Relaxed crystal structures

Rb3ScF6 (Fm-3m), relaxed in HSE06:
{"group": "Fm-3m", "cell": {"a": 9.326}, "sites": [["Rb", "4a", 0, 0, 0], ["Rb", "8c", 0.25, 0.25, 0.25], ["Sc", "4b", 0.5, 0.5, 0.5], ["F", "24e", 0.2841, 0, 0]]}
